Relaxed structures from a DFT study of Pd on Ru's site at the coherent twin boundary on (10-11) in Ru (P63/mmc)

They can include metastable forms and reference structures, such as a clean host or a free molecule. Learned potentials proposed many of the starting structures, and made any amorphous part.

A guest at one site (PdRu251), relaxed in r2SCAN:
252
Lattice="0 -9.7272 0 9.465 4.8636 0 0 0 37.0777" pbc="T T T"
Ru 8.11 -4.651 0.804
Ru 0.001 -4.649 0.803
Ru 2.704 -4.614 0.813
Ru 5.407 -4.649 0.803
Ru 1.343 0.184 0.793
Ru 4.065 0.184 0.793
Ru 6.763 0.213 0.804
Pd 2.704 -7.266 1.143
Ru 1.353 -2.403 1.143
Ru 4.055 -2.403 1.143
Ru 6.773 -2.406 1.146
Ru 9.446 -2.406 1.149
Ru 5.427 2.458 1.149
Ru 8.101 2.458 1.146
Ru 5.411 -0.915 2.849
Ru 9.462 3.949 2.849
Ru 6.762 -5.77 2.857
Ru 1.345 -5.746 2.873
Ru 4.063 -5.746 2.873
Ru 2.704 -0.903 2.854
Ru 8.111 -0.906 2.857
Ru 1.341 -8.396 3.216
Ru 2.704 -3.524 3.201
Ru 5.412 -3.528 3.203
Ru 8.113 -3.529 3.201
Ru 4.068 1.331 3.216
Ru 6.761 1.334 3.201
Ru 9.461 1.335 3.203
Ru 2.704 -6.904 4.92
Ru 5.411 -6.904 4.925
Ru 1.352 -2.042 4.923
Ru 4.056 -2.042 4.923
Ru 6.757 -2.041 4.924
Ru 9.462 -2.041 4.925
Ru 8.117 2.822 4.924
Ru 0.006 -9.515 5.235
Ru 1.348 -4.658 5.246
Ru 4.061 -4.658 5.246
Ru 6.762 -4.66 5.243
Ru 2.704 0.201 5.242
Ru 5.402 0.212 5.235
Ru 8.111 0.203 5.243
Ru 1.352 -8.03 6.944
Ru 0 -3.169 6.942
Ru 2.704 -3.173 6.941
Ru 5.409 -3.169 6.942
Ru 8.115 -3.17 6.942
Ru 4.056 1.698 6.944
Ru 6.759 1.693 6.942
Ru 2.704 -5.755 7.327
Ru 0 -5.747 7.332
Ru 5.409 -5.747 7.332
Ru 1.351 -0.879 7.333
Ru 4.057 -0.879 7.333
Ru 6.763 -0.884 7.337
Ru 8.11 3.98 7.337
Ru 0 -9.182 9.216
Ru 1.352 -6.941 9.22
Ru 4.057 -6.941 9.22
Ru 1.353 -4.317 9.222
Ru 4.056 -4.317 9.222
Ru 6.759 -4.318 9.22
Ru 0.001 -2.077 9.218
Ru 2.704 -2.077 9.217
Ru 5.408 -2.077 9.218
Ru 8.113 -2.078 9.219
Ru 2.704 0.545 9.216
Ru 5.409 0.546 9.216
Ru 8.114 0.545 9.22
Ru 6.761 2.785 9.219
Ru 0 -5.747 11.105
Ru 2.704 -5.747 11.104
Ru 5.409 -5.747 11.105
Ru 1.352 -0.884 11.105
Ru 4.056 -0.884 11.105
Ru 6.76 -0.885 11.106
Ru 8.113 3.979 11.106
Ru 1.352 -8.033 11.496
Ru 0 -3.169 11.495
Ru 2.704 -3.17 11.494
Ru 5.408 -3.169 11.495
Ru 8.113 -3.17 11.496
Ru 4.056 1.694 11.496
Ru 6.761 1.694 11.496
Ru 0 -9.523 13.194
Ru 1.352 -4.66 13.195
Ru 4.056 -4.66 13.195
Ru 6.76 -4.661 13.194
Ru 2.704 0.204 13.194
Ru 5.409 0.204 13.194
Ru 8.113 0.203 13.194
Ru 0 -6.907 13.515
Ru 2.704 -6.907 13.515
Ru 5.409 -6.907 13.515
Ru 1.352 -2.043 13.515
Ru 4.057 -2.043 13.515
Ru 6.761 -2.043 13.515
Ru 8.113 2.82 13.515
Ru 1.352 -8.392 15.236
Ru 0 -3.529 15.235
Ru 2.704 -3.529 15.235
Ru 5.408 -3.529 15.235
Ru 8.113 -3.529 15.235
Ru 4.057 1.335 15.236
Ru 6.761 1.335 15.235
Ru 1.352 -5.771 15.582
Ru 4.056 -5.771 15.582
Ru 6.761 -5.771 15.582
Ru 0 -0.907 15.582
Ru 2.704 -0.908 15.582
Ru 5.408 -0.907 15.582
Ru 8.113 -0.907 15.582
Ru 0 -7.266 17.289
Ru 2.704 -7.266 17.289
Ru 1.352 -2.403 17.289
Ru 4.057 -2.403 17.289
Ru 6.761 -2.403 17.289
Ru 5.409 2.461 17.289
Ru 8.113 2.461 17.289
Ru 0 -4.647 17.63
Ru 2.704 -4.647 17.63
Ru 5.409 -4.647 17.63
Ru 8.113 -4.647 17.63
Ru 1.352 0.217 17.63
Ru 4.056 0.217 17.63
Ru 6.761 0.216 17.63
Ru 1.352 -6.138 19.343
Ru 4.056 -6.138 19.343
Ru 6.761 -6.138 19.343
Ru 0 -1.274 19.343
Ru 2.704 -1.274 19.343
Ru 5.408 -1.274 19.343
Ru 8.113 -1.274 19.343
Ru 0 -8.382 19.684
Ru 1.352 -3.518 19.684
Ru 4.056 -3.518 19.684
Ru 6.761 -3.519 19.684
Ru 2.704 1.345 19.684
Ru 5.409 1.345 19.684
Ru 8.113 1.345 19.684
Ru 0 -5.014 21.391
Ru 2.704 -5.014 21.391
Ru 5.409 -5.014 21.391
Ru 8.113 -5.014 21.391
Ru 1.352 -0.15 21.391
Ru 4.056 -0.15 21.391
Ru 6.761 -0.15 21.391
Ru 1.352 -7.256 21.737
Ru 4.056 -7.256 21.737
Ru 0 -2.392 21.737
Ru 2.704 -2.392 21.737
Ru 5.409 -2.392 21.737
Ru 8.113 -2.392 21.737
Ru 6.761 2.472 21.737
Ru 0 -8.742 23.458
Ru 1.352 -3.878 23.458
Ru 4.056 -3.878 23.458
Ru 6.761 -3.878 23.458
Ru 2.704 0.985 23.458
Ru 5.408 0.985 23.458
Ru 8.113 0.985 23.458
Ru 0 -6.125 23.779
Ru 2.704 -6.124 23.778
Ru 5.409 -6.125 23.779
Ru 1.352 -1.261 23.779
Ru 4.056 -1.261 23.779
Ru 6.761 -1.261 23.778
Ru 8.113 3.603 23.778
Ru 1.353 -7.615 25.477
Ru 4.056 -7.615 25.477
Ru 0 -2.751 25.477
Ru 2.704 -2.752 25.477
Ru 5.409 -2.751 25.477
Ru 8.113 -2.751 25.478
Ru 6.76 2.112 25.478
Ru 1.352 -5.037 25.868
Ru 4.057 -5.037 25.868
Ru 6.761 -5.037 25.867
Ru 0 -0.174 25.868
Ru 2.704 -0.173 25.868
Ru 5.408 -0.174 25.868
Ru 8.113 -0.173 25.867
Ru 1.352 -8.707 27.754
Ru 0 -6.467 27.753
Ru 2.704 -6.467 27.755
Ru 5.408 -6.467 27.753
Ru 0 -3.843 27.754
Ru 2.704 -3.843 27.754
Ru 5.408 -3.843 27.754
Ru 8.113 -3.843 27.754
Ru 1.352 -1.603 27.753
Ru 4.056 -1.603 27.753
Ru 6.761 -1.603 27.754
Ru 4.057 1.02 27.754
Ru 6.761 1.021 27.754
Ru 8.113 3.261 27.754
Ru 1.351 -5.037 29.64
Ru 4.057 -5.037 29.64
Ru 6.761 -5.038 29.639
Ru 0 -0.174 29.64
Ru 2.704 -0.175 29.64
Ru 5.408 -0.174 29.64
Ru 8.113 -0.174 29.639
Ru 1.351 -7.615 30.03
Ru 4.057 -7.615 30.03
Ru 0 -2.753 30.032
Ru 2.704 -2.754 30.031
Ru 5.408 -2.753 30.032
Ru 8.111 -2.752 30.031
Ru 6.762 2.112 30.031
Ru 2.704 -6.126 31.726
Ru 5.41 -6.125 31.732
Ru 1.352 -1.263 31.729
Ru 4.057 -1.263 31.729
Ru 6.76 -1.262 31.73
Ru 9.464 -1.261 31.732
Ru 8.113 3.602 31.73
Ru 1.352 -3.882 32.048
Ru 4.056 -3.882 32.048
Ru 6.762 -3.877 32.048
Ru 8.111 0.986 32.048
Ru -0.001 -8.743 32.051
Ru 2.704 0.989 32.051
Ru 5.409 0.984 32.051
Ru 1.352 -7.261 33.766
Ru 4.057 -7.261 33.766
Ru 2.704 -2.392 33.767
Ru 5.41 -2.392 33.774
Ru 8.111 -2.395 33.771
Ru 6.762 2.468 33.771
Ru 9.464 2.471 33.774
Ru 0.007 -5.022 34.126
Ru 2.704 -5.011 34.119
Ru 5.401 -5.022 34.126
Ru 8.112 -5.013 34.118
Ru 1.35 -0.151 34.113
Ru 4.059 -0.151 34.113
Ru 6.762 -0.149 34.118
Ru 0.001 -8.383 35.829
Ru 1.351 -3.518 35.825
Ru 4.058 -3.518 35.825
Ru 6.761 -3.52 35.826
Ru 2.704 1.322 35.802
Ru 5.407 1.344 35.829
Ru 8.112 1.344 35.826
Ru 1.347 -6.132 36.147
Ru 4.062 -6.132 36.147
Ru 6.762 -6.139 36.165
Ru 2.704 -1.276 36.164
Ru 5.412 -1.279 36.168
Ru 8.112 -1.276 36.165
Ru 9.462 3.585 36.168

A guest at one site (PdRu251), relaxed in r2SCAN:
252
Lattice="0 -9.7272 0 9.465 4.8636 0 0 0 37.0777" pbc="T T T"
Ru 0.001 -4.648 0.806
Ru 2.703 -4.648 0.806
Ru 5.421 -4.645 0.803
Ru 8.095 -4.645 0.8
Pd 1.352 0.216 0.804
Ru 4.075 0.218 0.8
Ru 6.749 0.219 0.803
Ru 1.352 -2.436 1.136
Ru 4.056 -2.402 1.147
Ru 6.758 -2.4 1.145
Ru 5.411 2.464 1.145
Ru 8.114 2.462 1.147
Ru 2.712 -7.236 1.156
Ru 9.457 -2.372 1.156
Ru 1.352 -5.769 2.856
Ru 4.06 -5.768 2.852
Ru 6.759 -5.771 2.855
Ru 2.709 -0.914 2.874
Ru 5.41 -0.907 2.855
Ru 8.109 -0.904 2.852
Ru 9.46 3.949 2.874
Ru 1.352 -8.369 3.225
Ru -0.001 -3.531 3.201
Ru 2.705 -3.531 3.201
Ru 5.409 -3.528 3.2
Ru 8.115 -3.53 3.198
Ru 4.055 1.334 3.198
Ru 6.76 1.336 3.2
Ru 2.706 -6.906 4.927
Ru 5.409 -6.909 4.922
Ru 1.352 -2.047 4.921
Ru 4.048 -2.035 4.914
Ru 6.761 -2.045 4.922
Ru 9.463 -2.042 4.927
Ru 8.121 2.829 4.914
Ru 0 -9.519 5.247
Ru 1.352 -4.661 5.247
Ru 4.058 -4.661 5.239
Ru 6.759 -4.659 5.243
Ru 2.704 0.208 5.247
Ru 5.411 0.205 5.243
Ru 8.111 0.203 5.239
Ru 1.352 -8.039 6.942
Ru 0 -3.167 6.944
Ru 2.704 -3.167 6.944
Ru 5.409 -3.173 6.945
Ru 8.112 -3.17 6.94
Ru 4.057 1.694 6.94
Ru 6.76 1.69 6.945
Ru 5.409 -5.75 7.332
Ru 0 -5.746 7.333
Ru 2.704 -5.746 7.333
Ru 1.352 -0.885 7.337
Ru 4.057 -0.887 7.329
Ru 6.76 -0.887 7.332
Ru 8.112 3.977 7.329
Ru 0.001 -9.182 9.221
Ru 1.352 -6.941 9.218
Ru 4.056 -6.943 9.219
Ru 1.352 -4.317 9.217
Ru 4.057 -4.318 9.216
Ru 6.759 -4.318 9.218
Ru 2.706 -2.078 9.219
Ru 5.408 -2.078 9.219
Ru 8.113 -2.079 9.219
Ru 2.703 0.545 9.221
Ru 5.411 0.545 9.218
Ru 8.112 0.545 9.216
Ru 6.761 2.786 9.219
Ru 9.463 2.785 9.219
Ru 0 -5.75 11.106
Ru 2.704 -5.75 11.106
Ru 5.408 -5.749 11.105
Ru 1.352 -0.885 11.104
Ru 4.057 -0.885 11.105
Ru 6.761 -0.885 11.105
Ru 8.112 3.979 11.105
Ru 1.352 -8.034 11.494
Ru 0 -3.171 11.495
Ru 2.704 -3.171 11.495
Ru 5.408 -3.171 11.495
Ru 8.112 -3.17 11.495
Ru 4.057 1.694 11.495
Ru 6.761 1.693 11.495
Ru 0 -9.524 13.194
Ru 1.352 -4.661 13.194
Ru 4.056 -4.66 13.194
Ru 6.76 -4.661 13.194
Ru 2.704 0.203 13.194
Ru 5.409 0.203 13.194
Ru 8.113 0.203 13.194
Ru 0 -6.907 13.515
Ru 2.704 -6.907 13.515
Ru 5.409 -6.907 13.515
Ru 1.352 -2.044 13.515
Ru 4.056 -2.043 13.515
Ru 6.761 -2.044 13.515
Ru 8.113 2.82 13.515
Ru 1.352 -8.393 15.235
Ru 0 -3.53 15.235
Ru 2.704 -3.53 15.235
Ru 5.409 -3.529 15.235
Ru 8.113 -3.529 15.235
Ru 4.056 1.334 15.235
Ru 6.76 1.334 15.235
Ru 1.352 -5.772 15.582
Ru 4.056 -5.771 15.582
Ru 6.761 -5.772 15.582
Ru 0 -0.908 15.582
Ru 2.704 -0.908 15.582
Ru 5.408 -0.908 15.582
Ru 8.113 -0.908 15.582
Ru 0 -7.267 17.289
Ru 2.704 -7.267 17.289
Ru 1.352 -2.403 17.289
Ru 4.056 -2.403 17.289
Ru 6.761 -2.403 17.289
Ru 5.409 2.461 17.289
Ru 8.113 2.461 17.289
Ru 0 -4.647 17.63
Ru 2.704 -4.647 17.63
Ru 5.408 -4.647 17.63
Ru 8.113 -4.647 17.63
Ru 1.352 0.216 17.63
Ru 4.056 0.216 17.63
Ru 6.761 0.216 17.63
Ru 1.352 -6.138 19.343
Ru 4.056 -6.138 19.343
Ru 6.761 -6.138 19.343
Ru 0 -1.274 19.343
Ru 2.704 -1.274 19.343
Ru 5.409 -1.274 19.343
Ru 8.113 -1.274 19.343
Ru 0 -8.382 19.684
Ru 1.352 -3.519 19.684
Ru 4.056 -3.519 19.684
Ru 6.761 -3.519 19.684
Ru 2.704 1.345 19.684
Ru 5.409 1.345 19.684
Ru 8.113 1.345 19.684
Ru 0 -5.013 21.391
Ru 2.704 -5.013 21.391
Ru 5.409 -5.013 21.391
Ru 8.113 -5.013 21.391
Ru 1.352 -0.15 21.391
Ru 4.056 -0.15 21.391
Ru 6.761 -0.15 21.391
Ru 1.352 -7.255 21.737
Ru 4.056 -7.256 21.737
Ru 0 -2.392 21.737
Ru 2.704 -2.392 21.737
Ru 5.409 -2.392 21.737
Ru 8.113 -2.392 21.737
Ru 6.761 2.472 21.737
Ru 0 -8.741 23.458
Ru 1.352 -3.878 23.458
Ru 4.056 -3.878 23.458
Ru 6.761 -3.878 23.458
Ru 2.704 0.986 23.458
Ru 5.408 0.986 23.458
Ru 8.113 0.986 23.458
Ru 0 -6.124 23.778
Ru 2.704 -6.124 23.778
Ru 5.408 -6.124 23.778
Ru 1.352 -1.261 23.779
Ru 4.056 -1.261 23.779
Ru 6.761 -1.261 23.778
Ru 8.113 3.603 23.779
Ru 1.352 -7.614 25.477
Ru 4.056 -7.615 25.477
Ru 0 -2.751 25.478
Ru 2.704 -2.751 25.478
Ru 5.409 -2.751 25.477
Ru 8.113 -2.751 25.477
Ru 6.761 2.113 25.477
Ru 1.352 -5.036 25.868
Ru 4.056 -5.037 25.868
Ru 6.761 -5.036 25.868
Ru 0 -0.173 25.867
Ru 2.704 -0.173 25.867
Ru 5.409 -0.173 25.868
Ru 8.113 -0.173 25.868
Ru 1.352 -8.706 27.754
Ru 0 -6.466 27.754
Ru 2.704 -6.466 27.754
Ru 5.408 -6.466 27.754
Ru 0 -3.842 27.754
Ru 2.704 -3.842 27.754
Ru 5.409 -3.843 27.754
Ru 8.113 -3.843 27.754
Ru 1.352 -1.601 27.754
Ru 4.057 -1.603 27.753
Ru 6.761 -1.602 27.754
Ru 4.056 1.021 27.754
Ru 6.761 1.021 27.754
Ru 8.112 3.261 27.753
Ru 1.352 -5.036 29.642
Ru 4.056 -5.037 29.64
Ru 6.759 -5.037 29.64
Ru 0.001 -0.173 29.639
Ru 2.704 -0.173 29.639
Ru 5.41 -0.173 29.64
Ru 8.113 -0.174 29.64
Ru 1.352 -7.614 30.031
Ru 4.057 -7.614 30.031
Ru 0.001 -2.752 30.031
Ru 2.703 -2.752 30.031
Ru 5.408 -2.751 30.03
Ru 8.112 -2.751 30.031
Ru 6.761 2.112 30.03
Ru 2.705 -6.129 31.729
Ru 5.41 -6.124 31.726
Ru 1.352 -1.256 31.733
Ru 4.057 -1.262 31.73
Ru 6.759 -1.26 31.726
Ru 9.464 -1.265 31.729
Ru 8.112 3.601 31.73
Ru -0.001 -8.746 32.048
Ru 4.057 -3.879 32.05
Ru 2.705 0.982 32.048
Ru 8.113 0.984 32.05
Ru 1.352 -3.875 32.052
Ru 6.763 -3.878 32.051
Ru 5.407 0.986 32.051
Ru 1.352 -7.252 33.771
Ru 4.05 -7.264 33.779
Ru 2.709 -2.394 33.768
Ru 5.409 -2.391 33.771
Ru 8.119 -2.4 33.779
Ru 6.76 2.472 33.771
Ru 9.46 2.469 33.768
Ru 0 -5.015 34.117
Ru 2.705 -5.015 34.117
Ru 5.404 -5.016 34.116
Ru 8.11 -5.016 34.115
Ru 1.352 -0.154 34.121
Ru 4.059 -0.152 34.115
Ru 6.765 -0.152 34.116
Ru 1.352 -3.523 35.825
Ru 4.06 -3.52 35.824
Ru 6.762 -3.519 35.825
Ru 9.452 -3.516 35.811
Ru 2.717 1.348 35.811
Ru 5.407 1.345 35.825
Ru 8.109 1.344 35.824
Ru 2.712 -1.301 36.148
Ru 9.458 3.563 36.148
Ru 1.352 -6.144 36.166
Ru 4.059 -6.131 36.171
Ru 6.759 -6.14 36.164
Ru 5.41 -1.276 36.164
Ru 8.11 -1.267 36.171
